Relaxed structures from a DFT study of one H2O molecule in amorphous Ta3N5

They can include metastable forms, forms that only their symmetry keeps from distorting, and reference structures, such as a clean host or a free molecule. Many lattices were held, and may come from another functional. Learned potentials proposed many of the starting structures, and made any amorphous part.

A cell of the film with one added H2O (2 H, 70 N, 1 O and 42 Ta atoms), relaxed in r2SCAN+rVV10:
115
Lattice="11.4739 -0.0054 -0.1285 -0.0057 10.9407 -0.2157 -0.1286 -0.2214 11.2567" pbc="T T T"
N 1.323 8.019 -0.146
Ta 4.046 4.332 -0.039
Ta 6.974 5.02 0.066
N 3.881 7.167 0.255
N 10.798 3.23 0.411
Ta 2.228 1.655 0.57
Ta 11.017 8.64 0.604
N 10.093 10.383 0.609
N 9.906 7.056 0.895
N 5.745 8.769 0.915
N 6.558 0.541 1.048
N 7.576 3.347 1.005
N 7.121 6.69 1.003
N 2.654 3.488 1.075
Ta 10.684 1.384 1.162
Ta 10.98 5.064 1.179
N 3.453 0.419 1.437
N 5.098 5.006 1.456
N 1.262 5.902 1.506
Ta 2.373 7.516 1.528
Ta 5.191 10.439 1.709
N 0.928 1.067 2.146
Ta 5.359 7.052 2.209
N 0.812 8.918 2.334
N 3.541 9.002 2.445
Ta 2.049 10.477 2.547
Ta 8.45 6.844 2.626
N 9.568 1.852 2.69
N 9.498 4.982 2.715
Ta 2.239 4.622 2.815
Ta 8.329 3.308 2.87
N 0.369 4.056 2.861
H 7.848 0.306 3.005
N 3.467 6.425 2.972
Ta 5.36 4.044 3.245
N 6.723 5.768 3.371
N 7.652 8.401 3.371
H 8.447 9.915 3.353
N 6.564 2.531 3.544
N 3.641 3.266 3.567
N 5.62 10.572 3.622
O 8.309 -0.046 3.798
N 10.174 7.532 3.854
N 5.339 7.717 4.27
Ta 3.43 8.315 4.338
Ta 10.766 4.259 4.359
Ta 0.149 8.688 4.4
N 2.113 10.251 4.436
Ta 10.017 1.268 4.635
N 10.741 10.436 4.567
N 8.97 3.358 4.847
N 1.987 4.688 4.813
N 1.754 7.473 4.874
Ta 6.673 9.226 4.912
Ta 5.844 1.283 4.999
N 0.038 2.487 5.115
N 5.143 4.627 5.115
Ta 6.224 6.228 5.427
N 8.172 5.895 5.52
N 4.008 1.646 5.644
Ta 3.498 3.722 5.695
N 11.055 5.498 5.829
Ta 9.691 6.979 5.869
N 8.535 8.826 6.011
N 3.984 9.256 5.983
Ta 1.691 6.03 6.173
N 6.645 -0.008 6.283
Ta 3.087 0.093 6.263
N 6.816 2.493 6.295
N 11.294 8.453 6.287
N 9.494 1.078 6.5
Ta 9.974 10.108 6.51
Ta 7.934 3.97 6.632
N 3.553 5.812 6.743
N 6.213 8.063 6.693
Ta 0.493 2.391 7.032
N 1.501 0.761 7.228
N 1.757 3.809 7.192
N 6.494 5.238 7.297
Ta 7.671 1.178 7.627
N 4.366 3.312 7.844
N 9.577 7.104 7.936
Ta 4.676 8.966 7.853
Ta 7.71 8.51 8.051
N 11.214 10.304 8.148
N 3.836 -0.043 8.24
N 8.545 3.012 8.168
Ta 4.802 5.188 8.175
N 1.099 6.475 8.236
N 8.616 10.281 8.245
Ta 0.166 8.284 8.396
N 11.202 2.982 8.562
N 4.286 7.342 8.859
N 2.008 8.977 8.863
Ta 4.531 1.758 8.983
Ta 0.985 4.657 8.962
Ta 1.694 -0.002 9.103
N 6.426 1.171 9.133
N 6.112 9.204 9.152
N 7.626 7.336 9.743
N 2.659 4.996 9.849
Ta 9.388 6.567 9.832
Ta 10.057 10.568 9.814
Ta 9.761 3.317 9.857
Ta 2.575 7.094 9.895
N 10.428 8.477 9.895
N 2.76 1.57 9.977
N 5.484 5.427 10.08
N 8.44 4.779 10.201
N 10.968 5.105 10.154
Ta 5.77 7.59 10.443
N 9.056 1.323 10.542
N 0.482 0.453 10.712
N 5.168 2.704 10.758
Ta 6.974 1.58 11.075

A cell of the film with one added H2O (2 H, 70 N, 1 O and 42 Ta atoms), relaxed in r2SCAN+rVV10:
115
Lattice="11.4739 -0.0054 -0.1285 -0.0057 10.9407 -0.2157 -0.1286 -0.2214 11.2567" pbc="T T T"
N 1.276 8.057 -0.167
Ta 4.004 4.284 -0.061
Ta 6.931 4.971 0.069
N 3.86 7.26 0.238
N 10.667 3.243 0.502
N 10.216 10.449 0.546
Ta 2.219 1.627 0.551
Ta 10.995 8.617 0.57
N 9.986 6.938 0.846
N 6.446 0.494 0.907
N 7.551 3.293 1.01
N 7.086 6.621 1.024
N 5.83 8.732 1.012
N 2.615 3.465 1.059
Ta 10.644 1.387 1.233
Ta 11.002 5.09 1.161
H 7.512 8.934 1.222
N 1.331 5.869 1.395
N 3.425 0.414 1.471
N 4.998 4.991 1.462
Ta 2.353 7.545 1.508
O 8.466 8.875 1.592
Ta 5.178 10.435 1.735
N 0.904 1.111 2.17
H 8.535 9.619 2.219
Ta 5.344 7.007 2.256
N 0.774 8.93 2.337
N 3.509 9.042 2.465
Ta 8.46 6.852 2.634
Ta 2.004 10.509 2.565
N 9.441 4.967 2.712
N 9.433 1.623 2.756
Ta 8.347 3.228 2.826
Ta 2.269 4.654 2.796
N 0.369 4.159 2.898
N 3.383 6.469 2.977
Ta 5.361 4.033 3.242
N 6.706 5.71 3.341
N 6.588 2.532 3.542
N 3.632 3.272 3.549
N 5.773 10.57 3.591
N 10.177 7.501 3.831
N 7.556 8.124 3.766
N 5.225 7.649 4.289
Ta 3.384 8.332 4.337
Ta 10.743 4.332 4.357
Ta 0.067 8.738 4.381
N 2.056 10.309 4.459
N 10.452 10.401 4.507
Ta 10.048 1.415 4.741
N 8.998 3.286 4.839
N 2.015 4.729 4.807
Ta 5.958 1.3 4.957
N 1.707 7.547 4.954
Ta 6.62 9.206 5.02
N 0.099 2.529 5.082
N 5.132 4.67 5.089
Ta 6.287 6.256 5.38
N 8.231 5.809 5.488
N 4.104 1.646 5.608
Ta 3.503 3.745 5.691
N 11.069 5.521 5.848
Ta 9.662 6.984 5.917
N 4.14 9.369 5.903
N 7.063 0.072 6.102
N 8.521 8.744 6.119
Ta 3.13 0.138 6.222
Ta 1.676 6.035 6.183
N 6.844 2.504 6.335
N 11.234 8.502 6.297
Ta 9.936 10.111 6.496
Ta 7.932 4.006 6.635
N 9.806 1.212 6.688
N 3.529 5.795 6.771
N 6.193 8.053 6.756
Ta 0.423 2.337 7.071
N 1.545 0.801 7.227
N 1.681 3.825 7.177
N 6.486 5.267 7.262
Ta 7.799 1.245 7.663
N 4.345 3.317 7.806
Ta 4.633 8.946 7.861
N 9.596 7.016 7.966
Ta 7.701 8.518 8.106
N 11.246 10.308 8.133
N 3.846 -0.034 8.209
N 8.589 3.089 8.173
Ta 4.797 5.193 8.165
N 8.615 10.292 8.247
N 1.087 6.489 8.264
Ta 0.135 8.301 8.404
N 11.258 2.919 8.665
N 2.047 8.971 8.808
Ta 4.556 1.761 8.93
Ta 1.006 4.634 8.935
N 4.276 7.301 8.858
Ta 1.735 0.006 9.078
N 6.454 1.179 9.062
N 6.046 9.203 9.168
N 2.67 4.999 9.833
N 7.609 7.354 9.791
Ta 10.101 10.616 9.803
Ta 9.783 3.333 9.887
Ta 9.367 6.515 9.863
Ta 2.547 7.111 9.861
N 10.363 8.494 9.876
N 2.844 1.563 9.991
N 10.96 5.072 10.149
N 5.461 5.439 10.086
N 8.391 4.767 10.205
N 9.043 1.327 10.496
Ta 5.737 7.561 10.459
N 0.542 0.482 10.678
N 5.216 2.74 10.7
Ta 6.957 1.561 11.021

A cell of the film (70 N and 42 Ta atoms), relaxed in r2SCAN+rVV10:
112
Lattice="11.4739 -0.0054 -0.1285 -0.0057 10.9407 -0.2157 -0.1286 -0.2214 11.2567" pbc="T T T"
Ta 4.027 4.311 -0.051
N 1.306 8.013 -0.138
Ta 6.95 5.006 0.076
N 3.858 7.18 0.266
N 10.63 3.204 0.523
Ta 2.214 1.633 0.572
Ta 10.999 8.619 0.598
N 10.079 10.362 0.57
N 6.441 0.53 0.877
N 9.893 7.038 0.925
N 5.734 8.76 0.925
N 7.573 3.314 0.997
N 7.104 6.669 1.023
N 2.629 3.479 1.064
Ta 10.632 1.326 1.218
Ta 10.961 5.067 1.191
N 3.432 0.421 1.478
N 5.06 4.997 1.454
N 1.249 5.915 1.533
Ta 2.351 7.529 1.542
Ta 5.206 10.447 1.698
N 0.892 1.072 2.167
Ta 5.331 7.063 2.209
N 0.785 8.925 2.342
N 3.522 9.019 2.482
Ta 2.022 10.49 2.571
N 9.491 4.932 2.742
Ta 8.438 6.822 2.656
N 9.44 1.591 2.76
Ta 8.376 3.2 2.82
N 0.379 4.029 2.839
Ta 2.245 4.622 2.812
N 3.446 6.434 2.992
Ta 5.364 4.082 3.252
N 6.67 5.807 3.374
N 7.721 8.428 3.364
N 6.595 2.585 3.54
N 3.648 3.277 3.571
N 5.77 10.61 3.573
N 10.183 7.486 3.859
N 5.334 7.754 4.253
Ta 10.828 4.265 4.352
Ta 3.411 8.315 4.355
Ta 0.085 8.72 4.385
N 2.051 10.285 4.462
N 10.494 10.394 4.523
Ta 10.052 1.383 4.742
N 9.036 3.295 4.838
N 1.943 4.676 4.811
Ta 6.772 9.227 4.845
Ta 5.95 1.313 4.939
N 1.718 7.505 4.923
N 0.125 2.463 5.096
N 5.109 4.654 5.125
Ta 6.2 6.258 5.424
N 8.149 5.889 5.464
N 4.096 1.627 5.627
Ta 3.48 3.714 5.694
N 11.042 5.495 5.842
Ta 9.667 6.97 5.875
N 4.031 9.324 5.947
N 7.076 0.088 6.045
N 8.542 8.75 6.035
Ta 3.104 0.121 6.245
Ta 1.662 6.022 6.187
N 6.845 2.529 6.322
N 11.253 8.487 6.294
Ta 9.958 10.099 6.492
Ta 7.941 4.023 6.616
N 9.807 1.204 6.695
N 3.526 5.807 6.749
N 6.216 8.096 6.681
Ta 0.409 2.324 7.098
N 1.667 3.816 7.196
N 1.532 0.791 7.256
N 6.484 5.271 7.299
Ta 7.796 1.255 7.629
N 4.329 3.315 7.807
Ta 4.67 8.951 7.843
N 9.552 7.036 7.937
Ta 7.71 8.5 8.049
N 11.233 10.304 8.145
N 3.844 -0.048 8.229
N 8.596 3.104 8.151
Ta 4.788 5.19 8.175
N 8.614 10.271 8.212
N 1.072 6.471 8.258
Ta 0.163 8.291 8.4
N 11.253 2.924 8.697
Ta 4.538 1.757 8.935
N 4.275 7.328 8.854
N 2.015 8.967 8.864
N 6.449 1.202 9.033
Ta 0.992 4.633 8.963
Ta 1.707 -0.009 9.113
N 6.092 9.205 9.139
N 2.671 4.991 9.834
Ta 9.367 6.546 9.829
N 7.63 7.37 9.778
Ta 10.064 10.569 9.798
Ta 9.764 3.322 9.905
Ta 2.565 7.092 9.901
N 10.417 8.458 9.88
N 2.804 1.547 10
N 5.475 5.444 10.083
N 8.409 4.78 10.204
N 10.963 5.078 10.213
Ta 5.764 7.589 10.446
N 9.036 1.304 10.475
N 0.497 0.438 10.729
N 5.191 2.736 10.696
Ta 6.954 1.589 10.999

A cell of the film (70 N and 42 Ta atoms), relaxed in r2SCAN+rVV10:
112
Lattice="11.496 -0.0152 -0.0199 -0.0121 10.8739 -0.235 -0.017 -0.2345 10.8884" pbc="T T T"
N 4.525 7.468 0.004
N 0.586 0.701 0.259
Ta 2.397 1.858 0.358
N 1.067 3.432 0.421
Ta 2.524 7.863 0.486
N 4.502 1.305 0.659
Ta 10.329 3.859 0.827
Ta 6.626 1.053 0.932
N 8.439 4.566 0.918
Ta 10.216 0.527 1.008
N 6.931 7.225 1.221
N 9.335 9.484 1.155
N 0.866 8.397 1.466
Ta 1.828 4.87 1.614
N 3.42 9.387 1.649
Ta 5.19 8.343 1.799
N 6.035 10.099 1.833
N 8.462 1.247 1.973
N 2.271 0.984 2.108
N 0.15 5.534 2.21
N 2.789 6.568 2.243
Ta 7.113 5.447 2.254
Ta 1.286 10.157 2.253
Ta 4.173 0.401 2.352
N 10.693 3.114 2.694
N 10.998 0.091 2.821
N 5.913 1.561 2.871
N 5.361 4.683 2.865
N 2.299 3.901 3.236
Ta 0.827 7.315 3.177
Ta 9.612 9.588 3.197
N 7.804 3.682 3.54
N 5.089 7.34 3.488
N 10.485 7.916 3.542
Ta 9.182 2.276 3.593
N 7.791 6.343 3.808
Ta 3.769 5.732 3.856
N 7.767 9.058 3.852
N 1.538 9.237 3.943
Ta 6.752 0.019 4.011
Ta 5.901 3.154 4.096
Ta 0.034 4.437 4.115
N 3.618 1.129 4.248
N 1.695 6.094 4.574
N 5.352 9.814 4.612
N 8.69 0.526 4.709
N 10.331 5.724 4.702
Ta 6.459 7.971 4.762
Ta 2.585 2.642 4.913
N 4.23 3.977 5.128
Ta 8.379 5.082 5.201
N 10.615 9.704 5.21
N 9.972 3.158 5.306
N 6.114 1.42 5.435
N 0.959 1.139 5.489
Ta 10.247 7.601 5.616
Ta 1.048 10.057 5.674
N 3.971 6.455 5.809
Ta 4.38 0.354 5.923
N 6.851 3.807 5.932
N 1.087 3.908 5.867
N 6.758 6.244 6.027
Ta 9.156 10.59 6.256
N 0.48 7.71 6.384
Ta 11.364 2.382 6.469
N 3.012 9.893 6.464
Ta 1.831 5.908 6.571
N 3.218 2.063 6.666
Ta 5.256 4.903 6.674
N 6.14 8.645 6.807
N 8.828 8.629 6.762
N 9.26 6.069 6.86
Ta 6.709 2.248 7.247
Ta 4.317 7.706 7.322
Ta 7.656 7.181 7.526
N 10.214 0.966 7.582
N 7.604 0.322 7.695
N 0.66 9.933 7.835
N 2.497 7.469 7.872
N 5.111 0.773 7.968
N 2.891 4.684 7.977
N 5.413 3.496 8.102
N 0.42 5.769 8.098
N 8.216 2.929 8.349
N 5.185 6.275 8.317
Ta 3.828 2.234 8.417
N 0.609 2.571 8.418
Ta 6.253 9.897 8.396
Ta 0.613 7.968 8.499
Ta 2.75 9.905 8.488
Ta 10.021 5.819 8.803
N 4.501 9.199 8.868
N 7.977 5.767 9.143
Ta 0.172 0.709 9.184
N 7.213 8.21 9.252
N 2.447 0.822 9.376
Ta 8.537 1.191 9.369
Ta 1.169 4.197 9.375
N 10.294 7.626 9.407
N 9.918 10.478 9.624
Ta 3.898 5.139 9.685
N 1.805 8.724 9.889
Ta 7.473 3.984 10.037
N 3.248 3.299 10.123
N 10.796 4.677 10.141
N 7.372 10.489 10.127
Ta 8.905 8.969 10.22
Ta 6.323 6.711 10.309
N 7.056 2.109 10.475
N 5.782 4.755 10.56
N 2.204 5.725 10.581
N 9.939 2.02 10.654

A cell of the film with one added H2O (2 H, 70 N, 1 O and 42 Ta atoms), relaxed in r2SCAN+rVV10:
115
Lattice="11.496 -0.0152 -0.0199 -0.0121 10.8739 -0.235 -0.017 -0.2345 10.8884" pbc="T T T"
N 4.514 7.446 -0.008
N 0.624 0.663 0.293
Ta 2.402 1.877 0.386
N 1.055 3.434 0.439
Ta 2.507 7.9 0.456
O 9.54 7.219 0.586
N 4.501 1.321 0.669
Ta 10.295 3.831 0.787
H 10.493 7.331 0.803
Ta 6.662 1.048 0.935
N 8.388 4.493 0.887
Ta 10.214 0.559 1.026
N 6.88 7.193 1.252
N 9.273 9.65 1.25
H 9.076 7.222 1.446
N 0.829 8.39 1.434
Ta 1.803 4.9 1.617
N 3.401 9.405 1.602
Ta 5.165 8.318 1.8
N 6.02 10.078 1.839
N 8.476 1.36 1.928
N 2.285 1.017 2.16
Ta 7.052 5.352 2.245
N 0.147 5.588 2.225
N 2.787 6.592 2.247
Ta 1.269 10.202 2.189
Ta 4.193 0.407 2.342
N 10.671 3.167 2.686
N 11.014 0.152 2.848
N 5.95 1.531 2.87
N 5.31 4.636 2.87
N 2.269 3.915 3.236
Ta 0.87 7.364 3.208
Ta 9.636 9.656 3.258
N 5.069 7.345 3.505
N 10.497 7.948 3.542
Ta 9.17 2.293 3.59
N 7.76 3.669 3.553
N 7.75 6.313 3.768
N 7.77 9.045 3.85
Ta 3.762 5.739 3.86
N 1.553 9.28 3.896
Ta 6.743 -0.016 4.022
Ta 5.838 3.102 4.138
Ta 0.024 4.455 4.11
N 3.723 1.213 4.239
N 1.707 6.098 4.58
N 5.355 9.802 4.646
N 8.699 0.517 4.701
N 10.3 5.732 4.69
Ta 6.459 7.968 4.77
Ta 2.576 2.639 4.889
N 4.2 3.985 5.15
Ta 8.345 5.084 5.179
N 10.64 9.723 5.239
N 9.979 3.153 5.303
N 0.98 1.144 5.486
N 6.151 1.398 5.454
Ta 10.254 7.597 5.611
Ta 1.084 10.066 5.66
N 3.975 6.453 5.819
N 6.818 3.797 5.934
N 1.078 3.907 5.869
Ta 4.397 0.384 5.96
N 6.753 6.237 6.033
N 0.512 7.719 6.347
Ta 9.153 10.581 6.262
Ta 11.366 2.378 6.472
N 3.035 9.881 6.459
Ta 1.855 5.864 6.571
N 3.212 2.057 6.659
Ta 5.242 4.893 6.699
N 8.808 8.615 6.712
N 9.26 6.062 6.848
N 6.145 8.636 6.835
Ta 6.713 2.239 7.269
Ta 4.313 7.7 7.334
Ta 7.659 7.171 7.533
N 10.209 0.947 7.607
N 7.597 0.287 7.711
N 0.697 9.966 7.824
N 2.511 7.391 7.892
N 5.096 0.783 7.967
N 2.94 4.619 7.97
N 0.428 5.729 8.076
N 5.447 3.497 8.154
N 8.234 2.897 8.331
N 5.195 6.273 8.33
Ta 3.801 2.284 8.419
N 0.612 2.565 8.42
Ta 0.639 7.988 8.438
Ta 6.258 9.868 8.424
Ta 2.773 9.957 8.485
Ta 10.037 5.827 8.765
N 4.499 9.188 8.883
N 7.969 5.733 9.126
Ta 0.176 0.712 9.217
N 10.309 7.678 9.211
N 7.243 8.197 9.278
N 2.458 0.856 9.397
Ta 8.553 1.133 9.353
Ta 1.163 4.193 9.388
Ta 3.895 5.161 9.706
N 9.947 10.425 9.67
N 1.824 8.752 9.855
Ta 7.437 3.954 9.993
N 3.232 3.319 10.144
N 10.797 4.681 10.138
N 7.415 10.446 10.171
Ta 6.324 6.691 10.319
Ta 8.933 8.911 10.317
N 7.042 2.057 10.415
N 9.984 1.992 10.599
N 5.764 4.743 10.588
N 2.183 5.738 10.579

A cell of the film with one added H2O (2 H, 70 N, 1 O and 42 Ta atoms), relaxed in r2SCAN+rVV10:
115
Lattice="11.496 -0.0152 -0.0199 -0.0121 10.8739 -0.235 -0.017 -0.2345 10.8884" pbc="T T T"
N 4.489 7.474 -0.016
N 0.611 0.639 0.278
Ta 2.394 1.876 0.362
N 1.039 3.432 0.449
Ta 2.495 7.907 0.465
N 4.5 1.332 0.647
Ta 10.285 3.706 0.747
N 8.344 4.33 0.777
Ta 6.655 1.053 0.919
Ta 10.208 0.472 0.996
H 9.842 6.364 1.062
N 9.333 9.464 1.172
N 6.826 7.215 1.257
N 0.873 8.422 1.477
Ta 1.844 4.907 1.623
N 3.4 9.445 1.602
O 9.269 6.397 1.845
Ta 5.143 8.334 1.819
N 6.013 10.098 1.85
N 8.519 1.318 1.884
N 2.275 1.047 2.136
Ta 7.286 5.438 2.219
Ta 1.292 10.213 2.218
Ta 4.187 0.434 2.336
N 0.255 5.616 2.306
N 2.831 6.613 2.255
H 9.738 6.952 2.548
N 10.696 3.194 2.67
N 10.988 0.116 2.822
N 5.959 1.577 2.854
N 5.462 4.76 2.873
N 2.349 3.921 3.225
Ta 0.981 7.382 3.245
Ta 9.633 9.6 3.227
N 7.863 3.72 3.535
N 5.05 7.406 3.547
N 10.539 7.916 3.543
Ta 9.219 2.295 3.581
Ta 3.824 5.732 3.862
N 7.713 6.361 3.901
N 7.787 9.066 3.871
N 1.568 9.295 3.928
Ta 6.744 0.011 4.02
Ta 5.929 3.192 4.066
Ta 0.047 4.475 4.111
N 3.654 1.147 4.24
N 1.753 6.105 4.613
N 8.702 0.537 4.673
N 10.301 5.711 4.702
N 5.373 9.825 4.662
Ta 6.472 7.964 4.789
Ta 2.605 2.651 4.878
N 4.256 3.975 5.103
Ta 8.355 5.082 5.243
N 10.618 9.702 5.204
N 9.996 3.13 5.291
N 6.123 1.433 5.418
N 0.976 1.142 5.484
Ta 10.24 7.587 5.612
Ta 1.048 10.085 5.681
N 3.988 6.429 5.836
Ta 4.383 0.367 5.933
N 6.841 3.798 5.921
N 1.09 3.91 5.863
N 6.748 6.227 6.095
Ta 9.151 10.584 6.231
N 0.466 7.686 6.383
Ta 11.38 2.383 6.467
N 2.997 9.907 6.457
Ta 1.84 5.867 6.598
N 3.219 2.094 6.652
Ta 5.26 4.892 6.686
N 6.131 8.623 6.839
N 8.83 8.624 6.757
N 9.265 6.067 6.876
Ta 6.693 2.21 7.229
Ta 4.301 7.689 7.344
N 10.207 0.944 7.567
Ta 7.662 7.185 7.551
N 7.583 0.275 7.673
N 0.652 9.937 7.824
N 2.477 7.435 7.881
N 5.093 0.784 7.953
N 2.889 4.631 7.989
N 5.45 3.493 8.14
N 0.403 5.734 8.115
N 8.226 2.886 8.294
N 5.147 6.259 8.341
Ta 3.802 2.282 8.412
N 0.579 2.581 8.43
Ta 6.219 9.882 8.413
Ta 0.591 7.966 8.48
Ta 2.723 9.933 8.474
Ta 10.006 5.789 8.809
N 4.466 9.2 8.871
Ta 0.153 0.727 9.212
N 7.954 5.738 9.153
Ta 8.529 1.132 9.306
N 7.187 8.187 9.272
N 2.433 0.847 9.368
Ta 1.151 4.194 9.413
N 10.276 7.593 9.408
N 9.915 10.411 9.603
Ta 3.868 5.176 9.706
Ta 7.354 3.926 9.935
N 1.777 8.734 9.863
N 3.202 3.319 10.131
N 7.373 10.447 10.135
N 10.772 4.713 10.225
Ta 8.887 8.937 10.23
Ta 6.286 6.688 10.333
N 7.012 2.019 10.359
N 10.026 1.912 10.526
N 5.709 4.746 10.568
N 2.164 5.751 10.594

A cell of the film with one added H2O (2 H, 70 N, 1 O and 42 Ta atoms), relaxed in r2SCAN+rVV10:
115
Lattice="11.1977 0.3115 -0.0733 0.3127 11.1717 0.2316 -0.0742 0.232 11.2453" pbc="T T T"
N 9.375 9.919 0.141
Ta 9.118 6.067 0.221
N 5.901 2.719 0.311
Ta 3.915 8.365 0.341
N 0.766 2.764 0.533
Ta 3.32 5.023 0.58
N 7.216 5.23 0.557
Ta 7.939 0.361 0.659
N 6.815 10.175 0.959
N 10.886 7.132 1.058
Ta 11.455 11.151 1.071
N 1.579 0.521 1.216
N 8.186 7.523 1.366
N 9.766 1.283 1.462
N 3.723 6.642 1.486
Ta 10.419 3.501 1.876
N 3.782 3.698 1.881
Ta 9.661 8.638 1.93
Ta 2.333 2.353 1.95
Ta 5.193 10.511 2.057
N 4.086 1.112 2.243
Ta 5.583 2.555 2.205
N 0.485 9.224 2.154
N 7.193 1.314 2.285
N 3.727 9.105 2.263
N 9.438 5.199 2.355
N 0.899 4.122 2.672
Ta 7.492 5.875 2.784
N 6.463 4.196 2.968
Ta 0.289 6 3.067
N 9.026 10.176 3.081
Ta 2.009 9.166 3.337
Ta 9.007 1.025 3.362
N 6.123 7.236 3.491
N 10.405 2.563 3.621
Ta 4.089 6.763 3.581
N 1.857 7.148 3.637
N 9.894 7.637 3.671
N 2.246 2.152 3.88
N 5.466 10.399 4.044
Ta 3.709 0.839 4.338
N 3.782 5.189 4.508
N 5.293 2.193 4.641
N 2.489 10.644 4.582
N 8.114 2.139 4.69
Ta 0.682 3.284 4.706
N 7.904 5.41 4.782
Ta 9.634 9.355 4.76
Ta 6.826 3.6 4.861
N 0.3 5.444 4.949
Ta 6.017 8.772 4.857
N 0.54 8.93 4.974
N 4.132 8.027 5.143
N 10.219 11.321 5.254
Ta 9.596 5.779 5.716
N 7.954 9.089 5.691
Ta 1.184 7.224 5.871
Ta 1.036 10.557 5.999
N 0.532 1.485 6.102
Ta 9.522 2.042 6.077
N 10.203 3.939 6.05
N 1.916 3.719 6.218
N 3.466 1.05 6.335
N 5.536 4.213 6.338
Ta 3.51 4.808 6.378
N 10.621 7.482 6.646
Ta 5.021 2.091 6.758
N 5.625 9.145 6.844
N 6.503 0.661 6.879
N 7.743 3.163 6.942
N 2.698 6.442 7.02
N 2.178 8.944 7.05
Ta 4.022 8.06 7.243
Ta 1.967 2.127 7.364
Ta 7.232 10.011 7.425
Ta 6.822 5.187 7.511
N 8.654 5.994 7.463
H 10.25 3.84 7.711
N 9.1 0.925 7.764
N 3.733 3.299 7.944
N 0.384 10.47 7.869
N 5.592 6.555 8.115
Ta 7.473 1.851 8.334
H 9.257 4.706 8.469
Ta 9.659 7.54 8.457
N 8.777 9.319 8.648
O 9.869 3.936 8.651
N 2.438 0.428 8.777
N 5.437 1.596 8.872
N 0.987 2.71 9.046
N 3.922 9.168 9
Ta 1.869 9.595 8.967
Ta 10.233 10.673 9.142
N 6.822 4.208 9.231
N 11.257 8.69 9.197
N 6.488 10.119 9.364
Ta 4.654 10.923 9.569
Ta 4.578 3.17 9.82
N 10.401 6.255 9.817
N 8.02 7.214 9.926
Ta 0.117 4.045 10.233
Ta 6.087 6.377 10.194
N 7.988 1.711 10.329
Ta 1.659 1.382 10.375
N 4.503 5.172 10.401
N 0.527 11.011 10.458
N 1.581 5.378 10.717
Ta 0.693 7.131 10.745
N 2.117 8.475 10.748
Ta 7.494 9.113 10.663
N 3.24 2.424 10.88
Ta 7.521 3.66 10.904
N 5.671 8.024 11.007
N 9.482 4.229 11.258
N 4.246 10.628 11.392

A cell of the film with one added H2O (2 H, 70 N, 1 O and 42 Ta atoms), relaxed in r2SCAN+rVV10:
115
Lattice="11.1977 0.3115 -0.0733 0.3127 11.1717 0.2316 -0.0742 0.232 11.2453" pbc="T T T"
N 9.388 9.907 0.144
Ta 9.104 6.075 0.224
N 5.865 2.697 0.295
Ta 3.93 8.37 0.343
N 0.817 2.845 0.463
Ta 3.289 5.056 0.6
N 7.177 5.224 0.582
Ta 7.94 0.349 0.727
N 6.834 10.14 1.013
N 10.862 7.114 1.106
Ta 11.392 11.079 1.061
N 1.488 0.527 1.195
N 8.158 7.534 1.345
N 9.756 1.248 1.471
N 3.774 6.645 1.516
Ta 10.426 3.517 1.809
N 3.757 3.679 1.834
Ta 2.322 2.321 1.914
Ta 9.642 8.6 2.021
N 0.488 9.159 2.148
Ta 5.207 10.483 2.084
N 4.06 1.087 2.22
Ta 5.542 2.541 2.166
N 7.205 1.343 2.337
N 9.352 5.122 2.262
N 3.741 9.091 2.281
N 0.89 4.175 2.656
Ta 7.465 5.887 2.717
N 6.384 4.217 2.912
Ta 0.39 6.048 3.09
N 9.103 10.183 3.134
Ta 2.015 9.177 3.335
Ta 9.025 1.072 3.428
N 10.431 2.569 3.525
N 6.174 7.291 3.506
Ta 4.174 6.785 3.605
N 1.941 7.153 3.691
N 9.835 7.563 3.705
N 2.211 2.14 3.832
N 5.47 10.414 4.073
Ta 3.651 0.837 4.315
N 4.009 5.181 4.519
N 5.248 2.192 4.624
N 2.479 10.645 4.573
Ta 0.657 3.331 4.693
N 7.889 5.359 4.73
N 8.158 2.249 4.802
Ta 6.767 3.626 4.753
Ta 6.057 8.812 4.9
N 0.576 8.977 4.94
Ta 9.685 9.345 4.867
N 0.335 5.502 4.965
N 4.197 8.022 5.194
N 10.212 11.353 5.303
Ta 9.568 5.872 5.621
N 7.973 9.149 5.735
Ta 1.177 7.323 5.899
N 10.243 4.027 5.979
Ta 0.982 10.664 5.999
N 0.518 1.556 6.086
N 2.025 3.692 6.102
Ta 9.51 2.167 6.237
N 3.408 1.031 6.321
N 5.685 4.08 6.415
Ta 3.607 4.778 6.362
N 10.523 7.678 6.515
Ta 5.013 2.024 6.719
N 6.476 0.693 6.825
N 5.668 9.155 6.899
N 2.708 6.371 7.004
N 2.18 8.865 7.059
Ta 4.08 8.023 7.25
Ta 1.98 2.142 7.377
N 8.122 3.158 7.355
H 0.17 4.461 7.366
N 8.679 6.04 7.374
Ta 7.265 10.05 7.466
Ta 6.927 5.121 7.557
N 8.975 0.68 7.776
N 0.4 10.467 7.849
N 3.689 3.298 7.941
H 1.392 5.405 7.863
O 0.481 5.066 8.098
N 5.614 6.496 8.07
Ta 7.477 1.716 8.446
Ta 9.65 7.476 8.429
N 8.747 9.212 8.706
N 2.414 0.445 8.775
N 5.41 1.611 8.863
Ta 1.907 9.591 8.937
N 0.744 2.62 8.991
N 3.955 9.214 8.968
N 11.281 8.663 9.148
Ta 10.235 10.549 9.155
N 6.756 4.257 9.302
N 6.529 10.212 9.403
Ta 4.642 10.966 9.595
Ta 4.546 3.163 9.824
N 10.348 6.306 9.899
N 7.979 7.16 9.909
Ta 0.123 4.126 10.154
Ta 6.045 6.357 10.162
Ta 1.527 1.387 10.36
N 7.943 1.704 10.403
N 4.442 5.177 10.401
N 0.519 10.957 10.447
N 1.562 5.454 10.719
N 2.141 8.47 10.728
Ta 7.505 9.089 10.668
N 3.206 2.319 10.801
Ta 0.664 7.179 10.777
Ta 7.505 3.687 10.925
N 5.664 8.033 10.963
N 9.498 4.204 11.098
N 4.273 10.604 11.415
